Relaxed structures: P4/nmm NdSF(001) on Fm-3m CaS(100)

5 cells of NdSF(001) on 5 of CaS(100), with [1-20] along [01-3]; the film is strained by +2.2% and +2.2% in the plane and −2.4% along its normal. The learned potential PET-MAD placed the film on the substrate, for up to three pairs of terminations. DFT then relaxed up to 6 Å on each side of the interface, with the rest of the substrate held and the rest of the film rigid, and the same atoms of each slab alone.

The interface (35 Ca, 30 F, 30 Nd and 65 S atoms), relaxed in r2SCAN+rVV10:
160
Lattice="4.0193 8.0386 0 -8.0386 4.0193 0 0 0 53.76" pbc="T T F"
S -2.006 2.008 7.438
S -6.026 6.027 7.438
S -2.006 6.027 7.438
S 2.013 6.027 7.438
S -2.006 10.046 7.438
Ca -4.016 4.017 7.519
Ca 0.003 4.017 7.519
Ca -4.016 8.036 7.519
Ca 0.003 8.036 7.519
Ca -4.016 12.055 7.519
S 0 -0.001 10.312
Ca -2.007 2.009 10.278
S -4.019 4.019 10.312
S 0 4.019 10.312
Ca -6.027 6.028 10.278
Ca -2.007 6.028 10.278
Ca 2.012 6.028 10.278
S -4.019 8.038 10.312
S 0 8.038 10.312
Ca -2.007 10.047 10.278
Ca 0 0 13.135
S -2.01 2.01 13.135
Ca -4.019 4.019 13.135
Ca 0 4.019 13.135
S -6.029 6.029 13.135
S -2.01 6.029 13.135
S 2.01 6.029 13.135
Ca -4.019 8.039 13.135
Ca 0 8.039 13.135
S -2.01 10.048 13.135
S 0 0 15.977
Ca -2.01 2.01 15.977
S -4.019 4.019 15.977
S 0 4.019 15.977
Ca -6.029 6.029 15.977
Ca -2.01 6.029 15.977
Ca 2.01 6.029 15.977
S -4.019 8.039 15.977
S 0 8.039 15.977
Ca -2.01 10.048 15.977
Ca 0 0 18.819
S -2.01 2.01 18.819
Ca -4.019 4.019 18.819
Ca 0 4.019 18.819
S -6.029 6.029 18.819
S -2.01 6.029 18.819
S 2.01 6.029 18.819
Ca -4.019 8.039 18.819
Ca 0 8.039 18.819
S -2.01 10.048 18.819
S 0.014 4.03 21.645
Ca -1.999 2.015 21.654
S -4.028 4.027 21.655
Ca -6.046 6.025 21.665
Ca -2.001 6.004 21.669
Ca 1.998 6.042 21.67
S -4.008 8.048 21.654
S -0.017 8.038 21.657
Ca -1.989 10.063 21.677
S -4.01 12.036 21.656
S -1.986 2.011 24.401
Ca -4.006 8.032 24.374
Ca -4.019 4.05 24.483
Ca 0.029 4.016 24.496
S -6.061 6.043 24.483
S -2.018 5.981 24.522
S 1.997 6.062 24.529
Ca 4.005 8.011 24.478
Ca -0.015 8.053 24.455
S -1.956 10.059 24.618
S 0.823 4.29 27.55
S -4.666 5.126 27.584
S -1.516 7.617 27.611
S -3.99 10.862 27.571
S -2.37 1.92 27.759
Nd -1.153 10.387 28.415
Nd 0.467 1.539 28.496
Nd -1.938 4.759 28.467
Nd 1.27 7.167 28.486
Nd -4.348 7.965 28.549
F -0.709 3.157 30.038
F -3.56 3.574 30.047
F -6.354 3.959 30.001
F 2.465 5.539 29.987
F -0.326 5.948 30.005
F -3.137 6.384 30.014
F -5.943 6.758 29.995
F 2.894 8.346 30.05
F -2.776 9.204 29.998
F 0.038 8.756 30.055
Nd -2.354 1.944 31.517
Nd 0.863 4.353 31.567
Nd -4.751 5.144 31.556
Nd -1.532 7.574 31.552
Nd -3.947 10.793 31.56
S 0.469 1.54 32.358
S -1.942 4.756 32.358
S 1.273 7.167 32.358
S -4.354 7.971 32.358
S -1.138 10.383 32.358
S -2.343 1.942 34.413
S 0.872 4.353 34.413
S -4.755 5.157 34.413
S -1.539 7.569 34.413
S -3.951 10.784 34.413
Nd 0.469 1.539 35.219
Nd -1.943 4.755 35.219
Nd 1.272 7.166 35.219
Nd -4.354 7.97 35.219
Nd -1.139 10.382 35.219
F -0.737 3.148 36.754
F -3.551 3.549 36.752
F -6.364 3.952 36.754
F 2.478 5.56 36.754
F -0.335 5.96 36.752
F -3.149 6.363 36.754
F -5.962 6.764 36.752
F 2.88 8.372 36.752
F 0.067 8.775 36.754
F -2.747 9.176 36.752
Nd -2.344 1.943 38.287
Nd 0.871 4.354 38.287
Nd -4.756 5.158 38.287
Nd -1.54 7.57 38.287
Nd -3.952 10.785 38.287
S 0.469 1.54 39.093
S -1.942 4.756 39.093
S 1.273 7.167 39.093
S -4.354 7.971 39.093
S -1.138 10.383 39.093
S -2.343 1.942 41.148
S 0.872 4.353 41.148
S -4.755 5.157 41.148
S -1.539 7.569 41.148
S -3.951 10.784 41.148
Nd 0.468 1.537 41.996
Nd -1.944 4.753 41.996
Nd 1.272 7.164 41.996
Nd -4.356 7.968 41.996
Nd -1.14 10.38 41.996
F -0.731 3.145 43.605
F -3.547 3.544 43.604
F -6.358 3.949 43.605
F 2.485 5.557 43.605
F -0.331 5.956 43.604
F -3.142 6.361 43.605
F -5.958 6.76 43.604
F 2.884 8.368 43.604
F 0.073 8.772 43.605
F -2.743 9.171 43.604
Nd -2.341 1.937 45.232
Nd 0.874 4.348 45.232
Nd -4.753 5.152 45.232
Nd -1.537 7.564 45.232
Nd -3.949 10.779 45.232
S 0.474 1.54 46.136
S -1.937 4.756 46.136
S 1.278 7.167 46.136
S -4.349 7.971 46.136
S -1.134 10.383 46.136

The strained slab of P4/nmm NdSF(001) alone (30 F, 30 Nd and 30 S atoms), relaxed in r2SCAN+rVV10:
90
Lattice="4.0193 8.0386 0 -8.0386 4.0193 0 0 0 32" pbc="T T F"
S -2.341 1.949 6.823
S 0.875 4.36 6.823
S -4.752 5.164 6.823
S -1.537 7.576 6.823
S -3.948 10.791 6.823
Nd 0.473 1.547 7.719
Nd -1.939 4.762 7.719
Nd 1.277 7.174 7.719
Nd -4.35 7.978 7.719
Nd -1.135 10.389 7.719
F -0.733 3.154 9.26
F -3.547 3.556 9.26
F -6.36 3.958 9.26
F 2.483 5.565 9.26
F -0.331 5.967 9.26
F -3.144 6.369 9.26
F -5.958 6.771 9.26
F 2.884 8.379 9.26
F 0.071 8.781 9.26
F -2.743 9.183 9.26
Nd -2.341 1.948 10.791
Nd 0.875 4.36 10.791
Nd -4.752 5.163 10.791
Nd -1.537 7.575 10.791
Nd -3.948 10.79 10.791
S 0.472 1.546 11.606
S -1.939 4.761 11.606
S 1.276 7.173 11.606
S -4.351 7.977 11.606
S -1.135 10.388 11.606
S -2.34 1.947 13.662
S 0.875 4.359 13.662
S -4.752 5.163 13.662
S -1.536 7.574 13.662
S -3.948 10.79 13.662
Nd 0.472 1.545 14.467
Nd -1.94 4.76 14.467
Nd 1.276 7.172 14.467
Nd -4.351 7.976 14.467
Nd -1.136 10.387 14.467
F -0.734 3.154 16.002
F -3.548 3.554 16.001
F -6.361 3.958 16.002
F 2.481 5.565 16.002
F -0.332 5.966 16.001
F -3.146 6.369 16.002
F -5.959 6.77 16.001
F 2.883 8.377 16.001
F 0.07 8.781 16.002
F -2.744 9.181 16.001
Nd -2.341 1.948 17.535
Nd 0.875 4.36 17.535
Nd -4.753 5.164 17.535
Nd -1.537 7.576 17.535
Nd -3.949 10.791 17.535
S 0.472 1.546 18.341
S -1.939 4.761 18.341
S 1.276 7.173 18.341
S -4.351 7.977 18.341
S -1.135 10.388 18.341
S -2.34 1.947 20.397
S 0.875 4.359 20.397
S -4.752 5.163 20.397
S -1.536 7.574 20.397
S -3.948 10.79 20.397
Nd 0.471 1.543 21.245
Nd -1.941 4.758 21.245
Nd 1.275 7.17 21.245
Nd -4.352 7.974 21.245
Nd -1.137 10.385 21.245
F -0.728 3.151 22.853
F -3.544 3.55 22.853
F -6.355 3.955 22.853
F 2.488 5.562 22.853
F -0.328 5.962 22.853
F -3.139 6.366 22.853
F -5.955 6.766 22.853
F 2.887 8.373 22.853
F 0.076 8.778 22.853
F -2.74 9.177 22.853
Nd -2.338 1.942 24.48
Nd 0.877 4.354 24.48
Nd -4.75 5.158 24.48
Nd -1.534 7.569 24.48
Nd -3.946 10.785 24.48
S 0.477 1.546 25.385
S -1.934 4.761 25.385
S 1.281 7.173 25.385
S -4.346 7.977 25.385
S -1.131 10.388 25.385
